Relaxed point defects in MnFe4Al3 (P4/mmm)

Each is one defect in a periodic cell, named by the atoms that it adds and removes. Nearby atoms may have rearranged, and its site needn't be the most stable one. Unless it was free, the lattice is the bulk crystal's, which may come from another functional.

One Fe vacancy (Al36Fe47Mn12, net moment 49.9 μB), relaxed in r2SCAN:
95
Lattice="0 -7.9089 14.7558 5.2726 0 -14.7558 0 0 29.5116" pbc="T T T"
Al 5.269 0 -11.05
Al 2.639 -0.001 -7.349
Fe 3.968 -1.311 -5.506
Fe 3.973 -3.942 -1.902
Fe 3.936 -1.33 -1.902
Mn 5.272 -0.002 -0.099
Mn 2.637 -2.631 -0.021
Fe 3.935 -6.591 1.859
Fe 3.943 -3.961 1.865
Fe 1.318 -1.327 1.875
Fe 3.966 -1.312 1.865
Al 2.633 -5.275 3.712
Al 5.269 -5.272 3.706
Al 2.636 -2.639 3.709
Al 2.64 0 3.706
Fe 3.956 -6.591 5.555
Fe 1.318 -3.951 5.557
Fe 3.956 -3.956 5.557
Fe 1.318 -1.313 5.551
Fe 3.953 -1.317 5.557
Al 2.639 -5.272 7.407
Al 0 -2.63 7.404
Al 2.636 -2.63 7.404
Al 5.27 -0.001 7.407
Fe 1.318 -6.591 9.23
Fe 3.968 -3.962 9.249
Fe 1.318 -3.936 9.233
Fe 3.941 -1.311 9.249
Fe 3.99 -6.591 9.268
Fe 1.318 -1.284 9.271
Al 2.628 -7.907 11.057
Al 0.008 -5.275 11.057
Al 2.628 -5.275 11.057
Al 0 -2.643 11.065
Al 2.636 -2.643 11.065
Fe 3.851 -6.591 12.849
Fe 1.318 -1.44 12.848
Fe 1.318 -6.591 12.869
Fe 1.318 -4.005 12.873
Fe 3.936 -3.942 12.853
Fe 3.973 -1.33 12.853
Mn 2.636 -7.908 14.746
Mn 0.001 -5.274 14.746
Mn 2.636 -5.274 14.746
Mn 5.272 -5.271 14.657
Mn 0 -2.642 14.735
Mn 2.637 -2.642 14.735
Mn 2.637 -0.002 14.657
Fe 1.318 -6.591 16.633
Fe 3.974 -6.591 16.614
Fe 3.966 -3.961 16.621
Fe 1.318 -3.945 16.631
Fe 1.318 -1.301 16.61
Fe 3.943 -1.312 16.621
Al 2.64 -5.272 18.462
Al 0 -2.633 18.465
Al 2.636 -2.633 18.465
Fe 1.318 -6.591 20.303
Fe 3.953 -6.591 20.311
Fe 1.318 -3.96 20.307
Fe 3.953 -3.956 20.313
Fe 1.318 -1.321 20.313
Fe 3.956 -1.317 20.313
Al 0.006 -7.903 22.163
Al 2.631 -7.903 22.163
Al 0.006 -5.279 22.163
Al 2.631 -5.279 22.163
Al 5.27 -5.272 22.163
Al 0 -2.642 22.16
Al 2.636 -2.642 22.16
Fe 3.919 -6.591 24.024
Fe 1.318 -3.989 24.027
Fe 3.941 -3.962 24.005
Fe 1.318 -1.336 23.989
Fe 1.318 -6.591 24.069
Al 0 -2.629 25.821
Al 2.636 -2.629 25.821
Al 0.011 -7.898 25.939
Al 2.625 -7.898 25.939
Al 0.011 -5.284 25.939
Al 2.625 -5.284 25.939
Fe 4.058 -6.591 27.605
Fe 1.318 -3.833 27.604
Fe 1.318 -1.268 27.628
Mn 2.637 -5.271 29.413
Mn 0 -2.631 29.49
Fe 1.318 -6.591 31.326
Fe 1.318 -3.972 31.366
Al 0.003 -7.907 33.224
Al 2.633 -7.907 33.224
Al 0.003 -5.275 33.224
Al 0 -2.639 33.221
Fe 1.318 -6.591 35.066
Al 0.008 -7.907 40.569
Mn 0.001 -7.908 44.258

One Mn vacancy (Al36Fe48Mn11, net moment 42.6 μB), relaxed in r2SCAN:
95
Lattice="0 -7.9089 14.7558 5.2726 0 -14.7558 0 0 29.5116" pbc="T T T"
Al 2.637 0 -7.365
Fe 3.964 -1.317 -5.519
Al 2.64 0 -3.692
Fe 3.956 -3.979 -1.874
Fe 3.94 -1.324 -1.856
Mn 2.624 -2.633 -0.018
Mn 2.456 0 -0.03
Fe 3.95 -1.323 1.849
Fe 3.946 -6.583 1.887
Fe 3.957 -3.972 1.867
Fe 1.327 -1.326 1.887
Al 2.631 -5.27 3.713
Al 2.641 -2.639 3.713
Al 0 0 3.706
Al 2.632 0 3.702
Fe 3.953 -6.593 5.548
Fe 1.316 -3.955 5.543
Fe 3.957 -3.954 5.543
Fe 1.32 -1.316 5.548
Fe 3.958 -1.315 5.539
Al 2.637 -5.273 7.387
Al 0 -2.636 7.387
Al 2.635 -2.636 7.387
Al 0 0 7.387
Al 2.635 0 7.391
Fe 1.326 -6.586 9.227
Fe 3.964 -6.592 9.237
Fe 3.953 -3.963 9.234
Fe 1.319 -3.946 9.234
Fe 1.309 -1.317 9.237
Fe 3.946 -1.323 9.227
Al 0 -5.273 11.053
Al 2.64 -5.272 11.073
Al 0 -2.636 11.091
Al 2.632 -2.637 11.073
Al 0 0 11.102
Al 2.632 0 11.064
Fe 1.303 -6.607 12.837
Fe 3.97 -1.302 12.837
Fe 3.94 -6.585 12.9
Fe 1.316 -3.979 12.882
Fe 3.956 -3.93 12.882
Fe 1.332 -1.324 12.9
Mn 0 -5.48 14.724
Mn 2.624 -5.276 14.737
Mn 0 -2.711 14.739
Mn 2.649 -2.633 14.737
Mn 0 0 14.737
Mn 2.816 0 14.726
Fe 1.327 -6.583 16.643
Fe 3.95 -6.586 16.605
Fe 1.316 -3.972 16.623
Fe 3.957 -3.937 16.623
Fe 1.322 -1.323 16.605
Fe 3.946 -1.326 16.643
Al 0 0 18.442
Al 0 -5.281 18.469
Al 2.641 -5.27 18.468
Al 0 -2.639 18.454
Al 2.631 -2.639 18.468
Al 2.64 0 18.458
Fe 1.32 -6.593 20.303
Fe 3.958 -6.594 20.295
Fe 1.316 -3.954 20.299
Fe 3.957 -3.955 20.299
Fe 1.315 -1.315 20.295
Fe 3.953 -1.316 20.303
Al 0 -5.273 22.143
Al 2.635 -5.273 22.143
Al 0 -2.638 22.147
Al 2.637 -2.636 22.143
Al 0 0 22.146
Fe 1.309 -6.592 23.993
Fe 3.946 -6.586 23.983
Fe 1.319 -3.963 23.99
Fe 3.953 -3.946 23.99
Fe 1.326 -1.323 23.983
Al 0 -5.273 25.847
Al 2.632 -5.272 25.829
Al 0 -2.636 25.809
Al 2.64 -2.637 25.829
Al 0 0 25.792
Fe 3.97 -6.607 27.593
Fe 1.316 -3.93 27.637
Fe 1.303 -1.302 27.593
Fe 1.332 -6.585 27.656
Mn 2.649 -5.276 29.493
Mn 0 -5.198 29.495
Mn 0 -2.429 29.48
Fe 1.322 -6.586 31.36
Fe 1.316 -3.937 31.379
Al 0 -5.27 33.209
Al 0 -2.628 33.225
Fe 1.315 -6.594 35.051
Al 0 -5.271 36.903
